Relaxed structures: amorphous SiO2/HfO2 with an oxide layer of 75% Ge and 25% Ho

Each slab has the added oxide between SiO2 below and HfO2 above. Learned potentials melted, quenched and relaxed it. DFT then relaxed only its middle, for up to 12 steps.

A slab (Ge6Hf24Ho2O111Si24), relaxed in r2SCAN:
167
Lattice="10.5 0 0 0 10.5 0 0 0 29" pbc="T T F"
O 1.002 2.716 5.225
O 2.278 7.878 5.247
O 2.104 0.169 5.288
O 9.487 4.816 5.342
O 1.642 5.239 5.354
O 3.65 2.209 5.49
O 10.461 9.365 5.55
Si 2.14 1.703 5.84
Si 0.465 4.179 5.767
Si 1.547 9.244 5.829
O 4.192 6.049 5.932
O 9.032 7.354 5.933
O 7.857 9.764 5.896
O 6.905 5.936 5.99
Si 2.596 6.413 5.952
O 5.622 3.816 6.089
Si 8.516 5.862 6.203
O 6.033 1.217 6.262
Si 4.952 2.414 6.438
Si 9.152 8.893 6.361
Si 5.515 5.344 6.605
Si 6.982 0.121 6.964
O 0.287 3.91 7.357
O 1.738 9.137 7.432
O 2.01 1.713 7.476
O 2.138 6.531 7.507
O 8.753 5.523 7.767
O 6.092 9.52 7.794
O 8.085 0.843 7.948
O 4.447 2.524 7.988
O 9.304 9.105 7.996
O 5.449 5.414 8.241
Si 2.284 7.912 8.329
O 3.814 0.083 8.356
Si 3.244 1.565 8.518
Si 9.769 4.477 8.458
O 3.886 8.082 8.578
Si 4.805 9.402 8.765
Si 8.833 10.308 8.945
O 8.829 3.379 9.255
O 0.227 5.012 9.729
Si 5.59 5.351 9.821
O 1.639 7.865 9.818
O 6.359 3.945 9.948
O 9.998 0.283 10.003
O 2.827 1.831 10.059
O 7.94 9.642 10.149
O 5.415 9.405 10.242
O 6.161 6.814 10.259
Si 7.747 3.381 10.474
O 4.308 5.209 10.769
Si 5.403 8.013 11.052
O 7.55 1.918 11.184
Si 2.269 8.412 11.233
Si 9.21 9.86 11.163
O 2.135 10.032 11.184
Si 0.58 4.942 11.329
O 3.792 7.865 11.29
Si 2.804 0.972 11.443
O 9.879 8.475 11.484
O 8.038 4.394 11.706
O 2.094 5.209 11.835
O 4.325 0.688 11.951
O 0.074 3.537 12.046
Si 3.667 5.245 12.249
O 10.161 5.968 12.194
O 8.833 0.091 12.531
O 6.084 8.072 12.516
O 1.635 7.888 12.626
Si 7.766 1.286 12.671
O 2.105 1.807 12.662
O 4.099 3.829 12.945
Ge 10.424 7.564 12.869
Ge 9.128 3.918 12.967
O 4.188 6.386 13.334
O 6.487 0.785 13.511
Ge 4.825 0.265 13.565
O 8.497 2.361 13.669
Ge 3.107 2.698 13.805
Si 5.166 7.649 13.821
O 4.444 9.15 14.132
O 8.899 4.934 14.329
O 9.706 7.85 14.362
O 4.066 1.464 14.633
O 2.212 3.659 14.955
O 6.068 7.257 15.071
O 8.03 10.119 15.488
Ho 8.048 7.98 15.699
Ge 8.492 4.361 15.928
Hf 8.112 1.377 16.125
O 7.084 3.254 16.064
O 9.631 3 16.283
Ge 2.476 4.662 16.368
O 1.35 5.953 16.532
O 8.719 5.932 16.673
O 4.136 4.865 17.015
O 6.733 1.004 17.65
O 9.3 0.929 17.733
O 1.886 3.658 17.704
O 9.267 8.272 17.69
O 6.603 8.122 17.766
O 4.152 0.994 17.86
Ho 5.422 2.908 17.878
Hf 10.437 6.503 17.927
O 4.083 8.114 17.878
O 1.308 0.951 18.012
O 1.26 8.215 17.984
O 6.645 4.793 18.148
Hf 5.339 6.422 18.133
Hf 0.066 2.666 18.152
Hf 5.161 9.808 18.246
O 9.952 4.575 18.436
Hf 0.06 9.815 18.385
Hf 2.775 1.143 19.403
Hf 7.852 1.069 19.448
O 3.799 6.153 19.437
Hf 2.654 8.009 19.399
Hf 7.873 8.121 19.401
O 3.853 2.971 19.505
Hf 2.585 4.494 19.504
Hf 8.129 4.591 19.491
O 9.063 2.681 19.578
O 8.988 6.475 19.574
O 1.27 6.276 19.741
O 3.774 9.811 19.707
O 9.04 9.841 19.741
O 6.567 2.721 19.822
O 6.462 9.872 19.828
O 1.276 2.807 19.941
O 6.398 6.597 19.893
O 1.285 9.794 19.963
O 2.402 1.085 21.549
O 7.649 1.081 21.537
O 7.652 4.588 21.539
O 2.402 8.078 21.548
O 7.65 8.08 21.543
O 2.405 4.583 21.555
O 5.122 1.073 21.737
O 10.377 1.083 21.738
O 5.127 4.576 21.746
O 10.378 4.58 21.743
O 5.125 8.074 21.743
O 10.377 8.081 21.737
Hf 0.995 2.832 22.037
Hf 6.238 2.825 22.02
Hf 0.996 6.331 22.034
Hf 6.244 6.326 22.031
Hf 0.993 9.831 22.028
Hf 6.239 9.826 22.026
Hf 3.658 1.073 23.133
Hf 8.905 1.08 23.122
Hf 3.661 4.574 23.139
Hf 8.905 4.58 23.125
Hf 3.658 8.072 23.134
Hf 8.908 8.081 23.125
O 2.366 2.825 23.512
O 7.613 2.833 23.488
O 2.366 6.332 23.511
O 7.615 6.332 23.504
O 2.366 9.83 23.5
O 7.614 9.836 23.495
O 4.809 2.82 23.556
O 10.053 2.829 23.558
O 4.809 6.322 23.561
O 10.055 6.332 23.552
O 4.809 9.823 23.559
O 10.055 9.83 23.551

A slab (Ge6Hf24Ho2O111Si24), relaxed in r2SCAN:
167
Lattice="10.5 0 0 0 10.5 0 0 0 29" pbc="T T F"
O 3.56 4.599 5.276
O 1.228 3.155 5.479
O 6.222 5.467 5.531
O 5.62 2.829 5.603
O 1.014 5.761 5.629
O 0.452 0.403 5.874
Si 5.069 4.354 5.923
Si 2.032 4.522 5.928
O 8.871 6.285 5.944
O 6.392 0.08 5.987
O 6.923 8.059 6.052
O 0.21 8.219 6.134
Si 7.275 6.494 6.285
Si 0.953 1.858 6.44
Si 10.4 6.647 6.431
Si 6.131 1.59 6.555
Si 10.399 9.663 6.807
Si 7.186 9.444 6.866
O 2.431 1.623 7.05
O 8.786 9.761 6.977
O 7.603 1.926 7.114
O 10.278 2.245 7.494
O 4.848 4.446 7.53
O 2.263 4.556 7.54
O 5.017 1.381 7.708
O 8.531 4.134 7.87
O 7.056 6.276 7.877
Si 8.781 2.547 8.002
O 0.083 6.417 8.041
Si 3.51 1.493 8.242
O 0.661 9.747 8.252
O 6.623 9.384 8.402
Si 3.548 4.322 8.499
Si 7.683 5.137 8.808
O 3.064 0.186 9.051
O 3.448 2.837 9.146
Si 1.643 9.996 9.537
O 8.611 2.329 9.61
O 6.679 4.093 9.594
O 3.776 5.411 9.628
Si 10.318 6.022 9.59
O 8.72 5.858 9.83
Si 6.914 10.184 9.783
O 6.392 1.228 9.899
O 8.527 10.138 9.972
O 0.602 4.701 10.128
Si 7.126 2.645 10.265
O 2.251 8.762 10.392
O 0.587 0.226 10.589
O 0.376 7.147 10.593
O 6.151 9.395 10.93
Si 4.221 5.776 11.132
O 5.452 6.844 11.123
Si 9.584 10.374 11.154
Si 1.721 7.592 11.377
O 2.069 3.212 11.648
O 2.859 6.491 11.647
Si 0.749 4.201 11.667
O 6.901 2.889 11.831
Si 5.695 8.231 11.914
O 9.915 3.361 12.026
O 4.695 4.485 11.983
O 9.531 9.031 12.054
O 9.07 0.982 12.214
O 4.232 8.643 12.499
O 3.371 0.828 12.59
Si 6.022 3.907 12.779
O 0.883 5.239 12.88
O 1.254 8.068 12.9
Ge 2.41 2.206 13.004
Si 9.759 2.152 13.058
O 6.79 8.17 13.129
O 6.953 5.087 13.274
Si 10.221 8.562 13.412
O 0.788 1.729 13.59
Ge 3.758 9.919 13.568
O 5.481 2.892 13.945
O 9.666 7.196 14.075
O 9.11 2.544 14.464
O 2.808 3.026 14.521
O 10.363 9.735 14.515
Hf 1.129 6.288 14.558
O 5.209 10.128 14.614
O 3.015 6.195 14.751
Ho 7.701 6.316 14.824
Ge 6.354 8.82 14.759
O 2.749 9.516 14.878
O 5.665 7.248 15.29
Ge 4.447 2.903 15.354
O 7.722 9.227 15.644
Ho 0.878 2.619 15.861
Ge 8.133 2.937 15.94
O 0.529 4.896 15.853
O 7.87 4.606 15.995
O 4.156 1.461 16.231
Ge 0.342 9.453 16.198
O 7.011 1.692 16.267
O 4.705 4.268 16.315
O 0.891 7.773 16.28
Hf 4.132 6.278 16.405
Hf 3.849 10.013 16.6
O 1.457 0.293 16.655
O 9.514 2.573 17.027
O 3.635 8.062 17.123
O 9.499 9.846 17.304
O 5.705 9.7 17.425
Hf 7.555 0.094 17.452
O 1.984 2.643 17.617
Hf 0.292 5.831 17.733
O 9.211 7.024 17.713
O 5.677 6.447 17.809
O 2.337 5.954 17.912
O 3.32 9.857 18.589
Hf 1.876 0.772 18.726
O 7.636 4.058 18.866
Hf 2.386 7.943 18.87
Hf 5.82 8.188 18.94
O 0.297 4.299 18.964
Hf 9.494 8.467 19.016
O 7.595 9.216 19.006
O 0.848 9.416 18.977
O 7.93 1.335 19.064
Hf 9.191 2.883 19.075
Hf 2.474 3.733 19.232
O 4.21 4.51 19.326
Hf 6.076 5.101 19.272
O 0.537 7.012 19.521
O 0.36 1.684 19.635
O 3.388 1.871 19.553
O 7.181 6.805 19.685
O 4.081 7.288 19.678
O 2.191 3.041 21.21
O 5.693 3.045 21.207
O 9.185 3.047 21.211
O 2.207 8.29 21.203
O 5.7 8.294 21.203
O 9.193 8.295 21.209
O 2.196 0.515 21.399
O 5.699 0.518 21.398
O 9.197 0.517 21.401
O 2.199 5.763 21.402
O 5.699 5.765 21.405
O 9.199 5.769 21.412
Hf 0.446 1.631 21.692
Hf 3.947 1.632 21.687
Hf 7.447 1.637 21.69
Hf 0.451 6.878 21.692
Hf 3.951 6.881 21.689
Hf 7.447 6.884 21.695
Hf 2.197 4.295 22.795
Hf 5.696 4.295 22.795
Hf 9.194 4.296 22.799
Hf 2.201 9.543 22.788
Hf 5.7 9.546 22.787
Hf 9.198 9.548 22.792
O 0.449 0.19 23.218
O 3.948 0.194 23.212
O 7.45 0.197 23.215
O 0.441 2.999 23.165
O 3.946 3.001 23.162
O 7.44 3.003 23.168
O 0.451 5.441 23.225
O 3.945 5.444 23.22
O 7.446 5.446 23.224
O 0.456 8.249 23.159
O 3.954 8.252 23.16
O 7.444 8.254 23.167

A slab (Ge6Hf24Ho2O111Si24), relaxed in r2SCAN:
167
Lattice="10.5 0 0 0 10.5 0 0 0 29" pbc="T T F"
O 8.038 7.598 5.174
O 9.515 9.741 5.197
O 1.297 8.131 5.26
O 1.598 0.231 5.424
O 1.614 5.299 5.377
O 8.597 4.931 5.56
O 2.584 2.646 5.674
O 6.602 9.758 5.653
Si 8.099 9.102 5.804
Si 0.568 9.525 5.757
O 4.185 0.449 6.135
Si 8.619 6.443 6.138
Si 1.216 6.733 6.101
O 0.085 3.268 6.172
Si 1.607 3.85 6.182
Si 2.69 1.112 6.257
O 10.165 6.702 6.54
Si 9.147 3.828 6.635
O 7.977 2.748 6.801
Si 5.559 10.349 6.793
O 2.138 6.81 7.436
O 8.351 9.051 7.416
O 0.426 9.484 7.384
O 6.371 1.012 7.54
O 7.773 6.522 7.511
O 2.039 4.202 7.7
O 2.243 1.185 7.826
O 9.152 0.88 8.001
Si 7.746 1.691 7.997
O 5.19 9.317 8.025
O 9.245 4.48 8.144
Si 9.56 9.828 8.171
Si 2.451 5.575 8.448
Si 8.066 5.465 8.691
O 4.051 5.562 8.694
O 6.657 4.666 8.771
Si 2.804 0.848 9.314
O 4.421 0.576 9.437
O 7.56 2.199 9.518
Si 5.262 4.97 9.579
Si 5.123 9.62 9.583
O 9.532 9.41 9.707
O 2.053 9.964 9.747
O 1.727 5.65 9.899
O 8.221 6.274 10.071
O 4.726 3.626 10.237
O 2.823 1.998 10.447
O 6.49 9.446 10.433
O 4.176 8.666 10.461
O 5.532 5.992 10.802
Si 2.715 9.117 10.99
Si 7.329 1.915 11.101
O 10.375 7.02 11.098
Si 4.286 2.408 11.176
Si 9.236 9.874 11.21
Si 1.335 6.385 11.294
O 5.755 1.655 11.389
Si 8.858 6.821 11.437
O 8.216 0.579 11.46
O 2.158 7.732 11.49
O 8.404 8.466 11.829
O 7.987 3.137 11.946
O 0.123 10.188 11.87
Ge 6.554 8.952 12.142
O 2.735 10.153 12.213
Si 5.37 6.015 12.416
O 1.324 5.499 12.642
O 3.837 2.739 12.676
O 8.585 5.871 12.677
O 6.052 7.444 12.794
Si 1.306 0.141 12.883
O 3.861 5.953 12.912
O 1.402 1.748 13.031
O 6.114 4.773 13.125
Ge 7.79 4.373 13.165
O 6.175 10.139 13.288
Si 2.724 2.357 13.805
Ge 2.545 5.383 13.923
O 1.067 9.831 14.209
O 2.395 3.772 14.514
O 8.376 3.967 14.712
O 8.447 10.295 14.845
O 3.199 1.254 14.863
Ge 6.685 10.349 15.019
O 2.549 6.347 15.364
O 3.524 8.834 15.466
O 6.238 1.395 15.6
O 5.311 6.048 15.788
Hf 2.206 10.289 15.773
Ge 4.022 7.25 15.889
O 6.174 8.995 16
O 0.722 1.321 16.076
Hf 9.537 0.3 16.39
Ge 8.964 3.879 16.357
O 10.471 4.675 16.615
O 0.381 9.258 16.639
O 8.785 2.219 16.878
Ho 6.389 1.992 17.64
O 7.755 4.426 17.613
O 4.462 7.452 17.646
Hf 5.868 5.623 17.696
O 7.815 10.38 17.781
O 2.422 0.083 17.922
O 5.164 3.773 17.854
O 5.104 0.287 17.982
Ho 1.244 2.135 18.038
O 2.478 3.946 18.002
Hf 6.066 9.05 18.028
O 7.163 7.232 18.065
O 1.784 7.265 18.212
Hf 1.006 5.327 18.308
Hf 0.94 9.138 18.539
O 10.32 0.526 18.6
O 0.003 3.543 19.114
O 9.773 5.909 19.179
O 4.716 5.678 19.449
Hf 3.811 3.746 19.524
Hf 8.666 0.13 19.597
Hf 3.784 0.357 19.567
Hf 8.674 3.964 19.571
Hf 8.408 7.25 19.624
Hf 3.436 7.293 19.555
O 9.784 8.768 19.564
O 4.696 8.929 19.657
O 4.888 2.056 19.768
O 7.827 2.067 19.787
O 2.353 1.976 19.978
O 7.316 9.093 20.025
O 2.186 5.519 20.077
O 7.405 5.486 20.121
O 2.224 9.078 20.108
O 3.394 0.287 21.703
O 8.644 0.287 21.707
O 3.392 3.787 21.705
O 8.644 3.787 21.709
O 3.394 7.287 21.701
O 8.646 7.286 21.707
O 0.865 0.287 21.895
O 6.116 0.287 21.899
O 0.864 3.788 21.899
O 6.114 3.785 21.899
O 0.865 7.288 21.898
O 6.118 7.286 21.898
Hf 1.98 2.038 22.186
Hf 7.231 2.037 22.191
Hf 1.979 5.539 22.185
Hf 7.231 5.535 22.189
Hf 1.981 9.037 22.184
Hf 7.232 9.037 22.189
Hf 4.644 0.285 23.289
Hf 9.897 0.286 23.29
Hf 4.643 3.785 23.289
Hf 9.894 3.786 23.293
Hf 4.644 7.286 23.286
Hf 9.895 7.287 23.291
O 0.542 2.035 23.713
O 3.349 2.039 23.661
O 5.791 2.036 23.716
O 8.6 2.039 23.666
O 0.541 5.537 23.714
O 3.348 5.541 23.66
O 5.789 5.535 23.711
O 8.598 5.538 23.665
O 0.543 9.037 23.712
O 3.349 9.04 23.659
O 5.791 9.035 23.712
O 8.6 9.039 23.664

A slab (Ge6Hf24Ho2O111Si24), relaxed in r2SCAN:
167
Lattice="10.5 0 0 0 10.5 0 0 0 29" pbc="T T F"
O 3.55 8.438 5.111
O 6.117 7.909 5.173
O 8.722 7.001 5.344
O 0.806 8.001 5.306
O 2.307 5.9 5.552
Si 2.321 7.546 5.733
O 5.354 0.035 5.77
O 6.654 5.325 5.813
Si 4.986 8.916 5.798
Si 7.18 6.887 5.903
O 6.625 2.439 6.175
Si 10.06 7.42 6.21
O 7.717 10.283 6.639
Si 6.469 0.862 6.695
O 0.992 3.598 6.746
Si 6.401 3.985 6.756
Si 1.484 5.181 6.801
O 0.138 6.085 6.97
O 4.889 4.062 7.325
O 2.421 7.739 7.348
O 9.618 8.591 7.261
O 7.299 7.582 7.389
O 4.834 8.659 7.404
Si 8.091 9.01 7.626
O 7.447 4.266 7.955
O 2.571 5.163 8.027
Si 1.266 2.675 8.081
O 0.709 1.144 8.194
Si 3.432 8.661 8.198
O 2.777 10.134 8.191
O 6.251 1.048 8.32
O 2.889 2.609 8.272
Si 3.678 4.028 8.392
Si 1.539 0.112 9.15
O 7.895 9.573 9.109
O 0.512 3.544 9.222
Si 7.414 5.066 9.335
Si 6.909 0.255 9.641
O 8.654 6.056 9.603
O 3.71 8.082 9.643
O 0.675 9.348 9.716
O 6.052 5.863 9.753
O 4.136 4.213 9.931
O 7.552 3.879 10.431
O 2.002 0.886 10.496
O 7.784 1.184 10.635
O 5.821 10.009 10.561
Si 0.416 3.683 10.816
Si 4.962 5.272 10.827
Si 9.265 6.164 11.11
Si 0.556 8.57 11.149
O 0.03 5.179 11.236
Si 3.423 7.821 11.199
O 9.873 2.576 11.34
O 9.718 7.682 11.288
O 1.843 7.631 11.383
O 1.839 3.338 11.482
O 4.091 6.399 11.548
Si 2.217 1.803 11.814
Si 8.575 1.806 11.895
Si 7.294 4.25 11.989
O 5.723 4.601 12.117
O 4.065 9.006 12.09
Si 5.643 9.522 12.113
O 3.782 1.79 12.156
O 8.174 5.623 12.244
O 0.564 9.558 12.386
O 6.509 8.34 12.738
O 7.698 2.898 12.756
O 9.12 0.694 12.945
O 5.959 0.388 13.024
O 1.303 1.368 13.095
Si 0.166 0.24 13.384
Ge 4.573 1.298 13.607
O 3.789 0.016 14.443
O 4.717 2.7 14.643
Ho 6.305 7.23 14.571
O 2.271 6.488 14.8
O 10.486 10.238 14.877
O 9.942 7.385 15.075
O 8.635 2.042 15.487
O 4.419 7.892 15.548
O 5.159 5.406 15.622
O 7.568 5.631 15.575
Ge 1.096 7.441 15.633
Ho 8.522 10.409 15.589
Ge 3.658 6.242 15.92
O 7.275 8.582 15.857
O 10.11 4.742 15.972
Ge 3.798 2.959 16.137
Ge 9.114 6.195 16.111
O 1.943 8.836 16.247
Hf 3.801 9.76 16.208
O 2.818 4.458 16.269
O 2.949 1.48 16.53
Ge 9.339 3.22 16.457
O 5.091 3.228 17.329
Hf 6.372 4.85 17.295
O 0.848 6.778 17.325
O 5.417 9.855 17.461
O 0.045 2.66 17.625
O 8.13 3.753 17.69
O 3.316 6.596 17.72
O 8.651 6.897 17.669
O 8.38 10.094 17.753
O 6.006 6.74 17.863
Hf 6.997 8.561 17.962
O 0.521 10.141 18.124
O 2.99 10.089 18.134
Hf 1.909 4.983 18.209
Hf 1.683 1.333 18.366
Hf 1.669 8.473 18.403
O 2.643 3.17 18.474
O 0.198 4.938 19.22
O 5.506 4.783 19.276
O 5.523 1.426 19.476
Hf 4.44 3.031 19.475
Hf 9.368 3.114 19.475
Hf 9.461 6.576 19.524
Hf 4.585 6.691 19.475
Hf 4.538 10.228 19.48
Hf 9.488 10.251 19.459
O 5.601 8.488 19.632
O 0.226 8.181 19.69
O 0.268 1.531 19.806
O 8.206 8.417 19.822
O 8.285 1.448 19.909
O 2.978 5.224 19.889
O 3.035 8.249 19.895
O 3.022 1.284 19.968
O 8.3 4.926 20.013
O 4.167 3.172 21.587
O 9.416 3.169 21.585
O 4.167 6.661 21.586
O 9.416 6.666 21.585
O 4.17 10.162 21.581
O 9.422 10.164 21.585
O 1.637 3.164 21.776
O 6.887 3.166 21.779
O 1.638 6.663 21.776
O 6.888 6.664 21.782
O 1.642 10.165 21.784
O 6.893 10.163 21.774
Hf 2.753 1.416 22.066
Hf 8.005 1.416 22.062
Hf 2.757 4.915 22.068
Hf 8.006 4.915 22.068
Hf 2.757 8.413 22.064
Hf 8.008 8.414 22.067
Hf 0.168 3.165 23.17
Hf 5.419 3.164 23.172
Hf 0.17 6.664 23.171
Hf 5.419 6.662 23.173
Hf 0.169 10.163 23.173
Hf 5.422 10.162 23.165
O 4.122 1.417 23.537
O 9.37 1.418 23.538
O 4.123 4.921 23.546
O 9.374 4.921 23.543
O 4.126 8.415 23.536
O 9.376 8.416 23.543
O 1.313 1.416 23.595
O 6.563 1.411 23.587
O 1.317 4.912 23.594
O 6.567 4.911 23.597
O 1.318 8.412 23.593
O 6.569 8.416 23.594

A slab (Ge6Hf24Ho2O111Si24), relaxed in r2SCAN:
167
Lattice="10.5 0 0 0 10.5 0 0 0 29" pbc="T T F"
O 10.174 3.996 5.149
O 0.719 6.55 5.217
O 10.313 9.225 5.31
O 9.475 1.37 5.541
O 7.575 3.194 5.451
O 2.319 4.42 5.528
O 6.128 1.006 5.627
O 4.923 3.544 5.802
Si 0.816 5 5.782
Si 9.132 2.937 5.858
Si 0.765 8.012 5.921
O 2.261 8.677 5.981
Si 6.217 2.586 6.128
O 4.152 6.164 6.07
Si 10.264 0.127 6.194
O 5.412 8.695 6.204
Si 3.755 4.588 6.301
O 3.888 0.28 6.381
O 1.303 0.606 6.41
Si 5.433 10.312 6.522
Si 2.505 10.096 6.783
Si 4.936 7.294 6.947
O 0.504 5.069 7.38
O 6.242 6.45 7.394
O 9.269 3.171 7.462
O 0.287 7.834 7.465
O 9.679 10.195 7.657
O 6.409 2.52 7.754
O 8.171 8.088 7.815
O 3.454 4.271 7.864
O 6.099 10.469 8.005
Si 9.75 4.507 8.247
Si 9.619 8.668 8.215
O 4.032 7.667 8.251
O 8.523 5.543 8.373
Si 7.463 6.754 8.386
O 2.544 9.824 8.375
Si 6.594 1.3 8.815
Si 3.373 8.72 9.33
Si 3.774 3.928 9.393
O 8.018 1.365 9.625
O 3.377 2.344 9.624
O 5.337 4.339 9.659
O 9.999 4.21 9.809
O 9.974 8.685 9.771
O 6.789 6.756 9.855
O 5.636 1.442 10.11
O 4.117 9.938 10.117
O 2.902 4.928 10.316
Si 4.099 1.072 10.381
O 2.969 7.613 10.484
Si 6.13 5.434 10.577
Si 9.057 4.339 11.131
O 7.443 4.588 11.064
Si 8.415 1.372 11.226
Si 10.289 9.315 11.237
Si 3.338 6.197 11.25
O 9.539 0.231 11.405
O 1.384 9.605 11.435
O 4.96 6.045 11.534
O 9.203 2.812 11.748
O 3.616 1.091 11.932
O 9.653 5.49 12.081
O 9.714 8.198 12.226
O 7.318 1.36 12.374
O 2.523 5.994 12.637
Ge 2.597 10.166 12.593
Si 9.272 6.831 12.958
O 3.868 9.348 13.316
O 6.727 9.312 13.321
O 2.554 3.4 13.371
O 7.707 6.757 13.351
Ho 5.558 0.477 13.555
O 1.589 0.624 13.726
Si 2.601 4.965 13.91
Ho 8.652 2.508 14.071
O 10.134 6.842 14.3
Ge 7.023 8.032 14.397
Ge 2.427 2.083 14.499
O 6.633 2.34 14.716
O 3.938 5.182 14.733
O 9.309 0.7 14.992
O 3.943 1.35 14.979
O 1.431 5.058 15.005
O 9.216 4.246 15.196
Ge 10.316 5.526 15.406
O 5.712 7.424 15.362
O 8.149 8.637 15.605
O 1.238 2.116 15.741
O 1.19 8.687 15.71
Hf 0.684 0.161 15.773
O 5.916 10.474 15.853
Ge 6.333 2.886 16.347
Hf 4.77 6.054 16.277
O 6.078 4.575 16.386
Hf 7.97 10.385 16.412
Ge 4.391 0.47 16.67
O 0.068 6.498 16.946
Si 1.32 7.677 16.939
O 2.669 0.047 17.032
O 2.711 6.822 17.139
O 4.938 2.142 17.24
O 7.667 2.107 17.218
O 9.938 10.385 17.271
O 8.001 6.334 18.154
O 4.736 9.93 18.207
O 4.857 6.164 18.319
O 7.805 9.746 18.35
O 2.724 2.887 18.41
O 1.107 8.481 18.373
O 9.99 2.932 18.548
Hf 9.788 6.157 19.032
Hf 2.761 9.89 19.104
Hf 8.032 2.714 19.232
O 6.325 3.949 19.157
O 1.129 5.274 19.228
Hf 2.945 6.195 19.239
Hf 9.852 9.866 19.183
Hf 4.632 2.737 19.269
O 1.058 0.572 19.405
Hf 6.6 6.057 19.433
Hf 1.165 2.687 19.458
O 6.277 1.419 19.605
Hf 6.282 9.846 19.6
O 6.174 7.93 19.947
O 9.445 7.973 19.892
O 3.345 8.078 19.883
O 3.687 0.992 19.972
O 8.938 0.977 19.971
O 3.825 4.544 19.999
O 8.772 4.66 19.954
O 2.319 2.785 21.526
O 7.57 2.787 21.531
O 2.311 6.271 21.529
O 7.561 6.271 21.531
O 2.318 9.774 21.528
O 7.57 9.774 21.529
O 4.844 2.78 21.723
O 10.094 2.776 21.721
O 4.837 6.279 21.73
O 10.087 6.273 21.725
O 4.84 9.776 21.724
O 10.094 9.771 21.717
Hf 3.729 1.029 22.012
Hf 8.98 1.023 22.011
Hf 3.723 4.527 22.016
Hf 8.97 4.523 22.016
Hf 3.724 8.026 22.016
Hf 8.975 8.022 22.013
Hf 1.061 2.776 23.108
Hf 6.312 2.779 23.113
Hf 1.056 6.271 23.113
Hf 6.307 6.276 23.116
Hf 1.06 9.771 23.108
Hf 6.31 9.776 23.11
O 2.352 1.028 23.477
O 5.163 1.027 23.539
O 7.603 1.028 23.477
O 10.413 1.021 23.536
O 2.347 4.525 23.487
O 5.156 4.527 23.545
O 7.597 4.527 23.492
O 10.406 4.523 23.542
O 2.348 8.024 23.483
O 5.159 8.031 23.546
O 7.6 8.024 23.482
O 10.409 8.024 23.541
